Relaxed structures from a DFT study of a single Mo adatom on Mo(110) under 1.5% of biaxial compression

They can include metastable forms and reference structures, such as a clean host or a free molecule. Learned potentials proposed many of the starting structures, and made any amorphous part.

A clean slab (Mo64), relaxed in r2SCAN+rVV10 with the first 32 atoms held:
64
Lattice="10.7254 0 0 -3.5751 10.112 0 0 0 22.2" pbc="T T F"
Mo 0 0 2
Mo 2.681 0 2
Mo 5.363 0 2
Mo 8.044 0 2
Mo -0.894 2.528 2
Mo 1.788 2.528 2
Mo 4.469 2.528 2
Mo 7.15 2.528 2
Mo -1.788 5.056 2
Mo 0.894 5.056 2
Mo 3.575 5.056 2
Mo 6.256 5.056 2
Mo -2.681 7.584 2
Mo 0 7.584 2
Mo 2.681 7.584 2
Mo 5.363 7.584 2
Mo 0.894 1.264 4.223
Mo 3.575 1.264 4.223
Mo 6.256 1.264 4.223
Mo 8.938 1.264 4.223
Mo 0 3.792 4.223
Mo 2.681 3.792 4.223
Mo 5.363 3.792 4.223
Mo 8.044 3.792 4.223
Mo -0.894 6.32 4.223
Mo 1.788 6.32 4.223
Mo 4.469 6.32 4.223
Mo 7.15 6.32 4.223
Mo -1.788 8.848 4.223
Mo 0.894 8.848 4.223
Mo 3.575 8.848 4.223
Mo 6.256 8.848 4.223
Mo 0 0 6.477
Mo 2.681 0 6.477
Mo 5.363 0 6.477
Mo 8.044 0 6.477
Mo -0.894 2.528 6.477
Mo 1.788 2.528 6.477
Mo 4.469 2.528 6.477
Mo 7.15 2.528 6.477
Mo -1.788 5.056 6.477
Mo 0.894 5.056 6.477
Mo 3.575 5.056 6.477
Mo 6.256 5.056 6.477
Mo -2.681 7.584 6.477
Mo 0 7.584 6.477
Mo 2.681 7.584 6.477
Mo 5.363 7.584 6.477
Mo 0.894 1.264 8.647
Mo 3.575 1.264 8.647
Mo 6.256 1.264 8.647
Mo 8.938 1.264 8.647
Mo 0 3.792 8.647
Mo 2.681 3.792 8.647
Mo 5.363 3.792 8.647
Mo 8.044 3.792 8.647
Mo -0.894 6.32 8.647
Mo 1.788 6.32 8.647
Mo 4.469 6.32 8.647
Mo 7.15 6.32 8.647
Mo -1.788 8.848 8.647
Mo 0.894 8.848 8.647
Mo 3.575 8.848 8.647
Mo 6.256 8.848 8.647

A clean slab (Mo64), relaxed in PBEsol with the first 32 atoms held:
64
Lattice="10.6786 0 0 -3.5595 10.0679 0 0 0 22.1032" pbc="T T F"
Mo 0 0 1.991
Mo 2.67 0 1.991
Mo 5.339 0 1.991
Mo 8.009 0 1.991
Mo -0.89 2.517 1.991
Mo 1.78 2.517 1.991
Mo 4.449 2.517 1.991
Mo 7.119 2.517 1.991
Mo -1.78 5.034 1.991
Mo 0.89 5.034 1.991
Mo 3.559 5.034 1.991
Mo 6.229 5.034 1.991
Mo -2.67 7.551 1.991
Mo 0 7.551 1.991
Mo 2.67 7.551 1.991
Mo 5.339 7.551 1.991
Mo 0.89 1.258 4.204
Mo 3.559 1.258 4.204
Mo 6.229 1.258 4.204
Mo 8.899 1.258 4.204
Mo 0 3.776 4.204
Mo 2.67 3.776 4.204
Mo 5.339 3.776 4.204
Mo 8.009 3.776 4.204
Mo -0.89 6.292 4.204
Mo 1.78 6.292 4.204
Mo 4.449 6.292 4.204
Mo 7.119 6.292 4.204
Mo -1.78 8.809 4.204
Mo 0.89 8.809 4.204
Mo 3.56 8.809 4.204
Mo 6.229 8.809 4.204
Mo 0 0 6.446
Mo 2.67 0 6.446
Mo 5.339 0 6.446
Mo 8.009 0 6.446
Mo -0.89 2.517 6.446
Mo 1.78 2.517 6.446
Mo 4.449 2.517 6.446
Mo 7.119 2.517 6.446
Mo -1.78 5.034 6.446
Mo 0.89 5.034 6.446
Mo 3.559 5.034 6.446
Mo 6.229 5.034 6.446
Mo -2.67 7.551 6.446
Mo 0 7.551 6.446
Mo 2.67 7.551 6.446
Mo 5.339 7.551 6.446
Mo 0.89 1.258 8.604
Mo 3.559 1.258 8.604
Mo 6.229 1.258 8.604
Mo 8.899 1.258 8.604
Mo 0 3.776 8.604
Mo 2.67 3.776 8.604
Mo 5.339 3.776 8.604
Mo 8.009 3.776 8.604
Mo -0.89 6.292 8.604
Mo 1.78 6.292 8.604
Mo 4.449 6.292 8.604
Mo 7.119 6.292 8.604
Mo -1.78 8.809 8.604
Mo 0.89 8.809 8.604
Mo 3.56 8.809 8.604
Mo 6.229 8.809 8.604

A clean slab (Mo64), relaxed in RPBE with the first 32 atoms held:
64
Lattice="10.8332 0 0 -3.6111 10.2136 0 0 0 22.4231" pbc="T T F"
Mo 0 0 2.02
Mo 2.708 0 2.02
Mo 5.417 0 2.02
Mo 8.125 0 2.02
Mo -0.903 2.553 2.02
Mo 1.806 2.553 2.02
Mo 4.514 2.553 2.02
Mo 7.222 2.553 2.02
Mo -1.806 5.107 2.02
Mo 0.903 5.107 2.02
Mo 3.611 5.107 2.02
Mo 6.319 5.107 2.02
Mo -2.708 7.66 2.02
Mo 0 7.66 2.02
Mo 2.708 7.66 2.02
Mo 5.417 7.66 2.02
Mo 0.903 1.277 4.265
Mo 3.611 1.277 4.265
Mo 6.319 1.277 4.265
Mo 9.028 1.277 4.265
Mo 0 3.83 4.265
Mo 2.708 3.83 4.265
Mo 5.417 3.83 4.265
Mo 8.125 3.83 4.265
Mo -0.903 6.383 4.265
Mo 1.806 6.383 4.265
Mo 4.514 6.383 4.265
Mo 7.222 6.383 4.265
Mo -1.806 8.937 4.265
Mo 0.903 8.937 4.265
Mo 3.611 8.937 4.265
Mo 6.319 8.937 4.265
Mo 0 0 6.543
Mo 2.708 0 6.543
Mo 5.417 0 6.543
Mo 8.125 0 6.543
Mo -0.903 2.553 6.543
Mo 1.806 2.553 6.543
Mo 4.514 2.553 6.543
Mo 7.222 2.553 6.543
Mo -1.806 5.107 6.543
Mo 0.903 5.107 6.543
Mo 3.611 5.107 6.543
Mo 6.319 5.107 6.543
Mo -2.708 7.66 6.543
Mo 0 7.66 6.543
Mo 2.708 7.66 6.543
Mo 5.417 7.66 6.543
Mo 0.903 1.277 8.726
Mo 3.611 1.277 8.726
Mo 6.319 1.277 8.726
Mo 9.028 1.277 8.726
Mo 0 3.83 8.726
Mo 2.708 3.83 8.726
Mo 5.417 3.83 8.726
Mo 8.125 3.83 8.726
Mo -0.903 6.383 8.726
Mo 1.806 6.383 8.726
Mo 4.514 6.383 8.726
Mo 7.222 6.383 8.726
Mo -1.806 8.937 8.726
Mo 0.903 8.937 8.726
Mo 3.611 8.937 8.726
Mo 6.319 8.937 8.726
